Relaxed structures: Fd-3m ZrW2(100) on Fm-3m MnS(100)

2 cells of ZrW2(100) on 2 of MnS(100), with [010] along [01-1]; the film is strained by −4.1% and −4.5% in the plane and +4.3% along its normal. The learned potential PET-MAD placed the film on the substrate, for up to three pairs of terminations. DFT then relaxed up to 6 Å on each side of the interface, with the rest of the substrate held and the rest of the film rigid, and the same atoms of each slab alone.

The interface (28 Mn, 28 S, 28 W and 14 Zr atoms), relaxed in r2SCAN+rVV10:
98
Lattice="0 7.261 0 -7.2921 0 0 0 0 44.8" pbc="T T F"
S -5.47 1.75 7.224
S -1.824 1.75 7.224
S -5.47 5.382 7.224
S -1.824 5.382 7.224
Mn -3.648 3.568 7.411
Mn -0.002 3.568 7.411
Mn -3.648 7.199 7.409
Mn -0.002 7.199 7.409
Mn -5.47 1.754 9.844
Mn -1.824 1.754 9.844
Mn -5.47 5.384 9.843
Mn -1.824 5.384 9.843
S -3.646 3.567 9.928
S 0 3.567 9.928
S -3.646 7.198 9.925
S 0 7.198 9.925
S -5.469 1.753 12.5
S -1.823 1.753 12.5
Mn -3.646 3.568 12.5
Mn 0 3.568 12.5
S -5.469 5.383 12.5
S -1.823 5.383 12.5
Mn -3.646 7.199 12.5
Mn 0 7.199 12.5
Mn -5.469 1.768 15.072
Mn -1.823 1.768 15.072
S -3.646 3.584 15.072
S 0 3.584 15.072
Mn -5.469 5.399 15.072
Mn -1.823 5.399 15.072
S -3.646 7.214 15.072
S 0 7.214 15.072
S -5.469 1.784 17.645
S -1.823 1.784 17.645
Mn -3.646 3.599 17.645
Mn 0 3.599 17.645
S -5.469 5.415 17.645
S -1.823 5.415 17.645
Mn -3.646 7.23 17.645
Mn 0 7.23 17.645
Mn -5.464 1.831 20.217
Mn -1.817 1.758 20.211
S -3.625 3.595 20.207
Mn -5.463 5.388 20.211
Mn -1.818 5.462 20.218
S -7.271 7.225 20.207
S -0.021 3.615 20.303
S -3.667 7.246 20.302
Mn -3.888 0.291 22.726
Mn -0.243 3.921 22.729
S -1.749 1.734 22.791
S -5.396 5.365 22.792
S -5.555 1.866 23.316
S -1.909 5.496 23.313
Mn -3.029 2.983 24.32
Mn -6.675 6.614 24.321
W -2.069 0.228 24.808
W -0.254 2.052 24.797
W -5.715 3.86 24.809
W -3.899 5.683 24.796
Zr -4.784 1.111 25.862
Zr -1.139 4.743 25.861
W -0.251 0.231 26.837
W -2.062 2.039 26.842
W -3.897 3.86 26.836
W -5.707 5.668 26.843
Zr -6.619 2.941 27.812
Zr -2.973 6.571 27.812
W -5.708 0.225 28.828
W -3.889 2.036 28.827
W -2.063 3.856 28.828
W -0.243 5.666 28.826
Zr -1.154 1.13 29.821
Zr -4.801 4.761 29.823
W -3.886 0.222 30.827
W -5.709 2.037 30.828
W -0.24 3.852 30.827
W -2.063 5.668 30.828
Zr -2.975 2.945 31.819
Zr -6.621 6.575 31.819
W -2.063 0.222 32.809
W -0.239 2.039 32.81
W -5.709 3.852 32.809
W -3.885 5.669 32.81
Zr -4.797 1.131 33.782
Zr -1.151 4.762 33.782
W -0.237 0.219 34.791
W -2.064 2.04 34.791
W -3.883 3.85 34.791
W -5.71 5.67 34.791
Zr -6.622 2.946 35.742
Zr -2.976 6.576 35.742
W -5.7 0.229 36.767
W -3.889 2.033 36.766
W -2.054 3.86 36.767
W -0.243 5.664 36.766
Zr -1.149 1.132 37.529
Zr -4.795 4.763 37.529

The strained slab of Fd-3m ZrW2(100) alone (28 W and 14 Zr atoms), relaxed in r2SCAN+rVV10:
42
Lattice="0 7.261 0 -7.2921 0 0 0 0 25.6" pbc="T T F"
W -2.139 0.172 6.515
W -0.194 2.103 6.514
W -5.785 3.803 6.515
W -3.84 5.734 6.514
Zr -4.812 1.137 7.352
Zr -1.166 4.768 7.352
W -0.248 0.222 8.362
W -2.084 2.052 8.362
W -3.894 3.853 8.362
W -5.73 5.682 8.362
Zr -6.635 2.953 9.358
Zr -2.989 6.583 9.358
W -5.72 0.233 10.35
W -3.903 2.042 10.35
W -2.074 3.863 10.35
W -0.257 5.672 10.35
Zr -1.166 1.137 11.348
Zr -4.812 4.768 11.348
W -3.9 0.229 12.35
W -5.723 2.045 12.351
W -0.254 3.86 12.35
W -2.077 5.675 12.351
Zr -2.989 2.953 13.342
Zr -6.635 6.583 13.342
W -2.077 0.23 14.333
W -0.253 2.046 14.334
W -5.723 3.86 14.333
W -3.899 5.677 14.334
Zr -4.811 1.139 15.305
Zr -1.165 4.769 15.305
W -0.251 0.227 16.315
W -2.078 2.048 16.314
W -3.897 3.857 16.315
W -5.724 5.678 16.314
Zr -6.636 2.954 17.266
Zr -2.99 6.584 17.266
W -5.714 0.237 18.291
W -3.903 2.041 18.289
W -2.068 3.867 18.291
W -0.257 5.671 18.289
Zr -1.163 1.14 19.053
Zr -4.809 4.77 19.053

The interface (28 Mn, 28 S, 28 W and 14 Zr atoms), relaxed in r2SCAN+rVV10:
98
Lattice="0 7.261 0 -7.2921 0 0 0 0 44.8" pbc="T T F"
S -5.47 1.75 7.25
S -1.824 1.75 7.25
S -5.47 5.382 7.25
S -1.824 5.382 7.25
Mn -3.648 3.568 7.437
Mn -0.002 3.568 7.437
Mn -3.648 7.199 7.435
Mn -0.002 7.199 7.435
Mn -5.47 1.754 9.869
Mn -1.824 1.754 9.869
Mn -5.47 5.384 9.868
Mn -1.824 5.384 9.868
S -3.646 3.567 9.953
S 0 3.567 9.953
S -3.646 7.198 9.951
S 0 7.198 9.951
S -5.469 1.753 12.525
S -1.823 1.753 12.525
Mn -3.646 3.568 12.525
Mn 0 3.568 12.525
S -5.469 5.383 12.525
S -1.823 5.383 12.525
Mn -3.646 7.199 12.525
Mn 0 7.199 12.525
Mn -5.469 1.768 15.098
Mn -1.823 1.768 15.098
S -3.646 3.584 15.098
S 0 3.584 15.098
Mn -5.469 5.399 15.098
Mn -1.823 5.399 15.098
S -3.646 7.214 15.098
S 0 7.214 15.098
S -5.469 1.784 17.671
S -1.823 1.784 17.671
Mn -3.646 3.599 17.671
Mn 0 3.599 17.671
S -5.469 5.415 17.671
S -1.823 5.415 17.671
Mn -3.646 7.23 17.671
Mn 0 7.23 17.671
Mn -1.805 1.898 20.136
Mn -5.497 5.464 20.13
S -7.282 3.629 20.207
Mn -5.507 1.83 20.257
S -3.656 3.623 20.311
Mn -1.814 5.399 20.252
S -3.644 7.257 20.294
S -0.014 7.258 20.309
S -1.84 1.779 22.564
S -5.448 5.418 22.561
Mn -7.284 7.248 22.943
Mn -3.643 7.243 22.884
Mn -3.636 3.618 23.018
S -5.502 1.825 23.328
S -1.771 5.397 23.323
Mn -7.283 3.614 23.807
Zr -1.878 1.725 25.008
Zr -5.396 5.493 25.006
W -6.411 0.931 25.593
W -4.591 2.745 25.589
W -2.682 4.47 25.589
W -0.862 6.283 25.591
Zr -7.282 3.606 26.78
Zr -3.637 7.237 26.804
W -0.896 0.862 27.705
W -2.747 2.704 27.705
W -4.527 4.508 27.704
W -6.378 6.349 27.705
Zr -5.466 1.795 28.692
Zr -1.808 5.416 28.691
W -2.721 0.886 29.703
W -0.905 2.695 29.705
W -6.368 4.516 29.705
W -4.553 6.325 29.703
Zr -3.637 3.606 30.698
Zr -7.283 7.236 30.698
W -4.548 0.882 31.69
W -6.371 2.697 31.689
W -0.902 4.512 31.69
W -2.725 6.327 31.689
Zr -1.814 1.788 32.681
Zr -5.46 5.418 32.681
W -6.369 0.882 33.675
W -4.548 2.696 33.673
W -2.723 4.513 33.675
W -0.902 6.327 33.673
Zr -7.281 3.605 34.66
Zr -3.635 7.235 34.66
W -0.896 0.878 35.656
W -2.723 2.697 35.655
W -4.542 4.508 35.656
W -6.369 6.328 35.655
Zr -5.459 1.792 36.619
Zr -1.813 5.422 36.619
W -2.781 0.839 37.493
W -0.845 2.747 37.493
W -6.427 4.47 37.493
W -4.491 6.378 37.493

The strained slab of Fd-3m ZrW2(100) alone (28 W and 14 Zr atoms), relaxed in r2SCAN+rVV10:
42
Lattice="0 7.261 0 -7.2921 0 0 0 0 25.6" pbc="T T F"
Zr -1.814 1.783 6.511
Zr -5.46 5.414 6.511
W -6.359 0.885 7.249
W -4.561 2.681 7.249
W -2.713 4.515 7.249
W -0.915 6.311 7.249
Zr -7.283 3.598 8.309
Zr -3.637 7.228 8.309
W -0.894 0.867 9.277
W -2.735 2.698 9.278
W -4.54 4.497 9.277
W -6.381 6.328 9.278
Zr -5.46 1.782 10.233
Zr -1.814 5.413 10.233
W -2.726 0.875 11.256
W -0.903 2.69 11.256
W -6.372 4.505 11.256
W -4.549 6.32 11.256
Zr -3.638 3.598 12.258
Zr -7.283 7.229 12.258
W -6.371 2.689 13.249
W -2.725 6.319 13.249
W -4.549 0.874 13.25
W -0.903 4.505 13.25
Zr -1.815 1.78 14.242
Zr -5.461 5.411 14.242
W -6.37 0.875 15.236
W -4.549 2.689 15.233
W -2.724 4.505 15.236
W -0.903 6.319 15.233
Zr -7.282 3.597 16.22
Zr -3.636 7.228 16.22
W -0.897 0.87 17.217
W -2.724 2.69 17.215
W -4.543 4.501 17.217
W -6.37 6.32 17.215
Zr -5.46 1.784 18.179
Zr -1.814 5.415 18.179
W -2.781 0.832 19.053
W -0.846 2.74 19.054
W -6.427 4.462 19.053
W -4.492 6.37 19.054
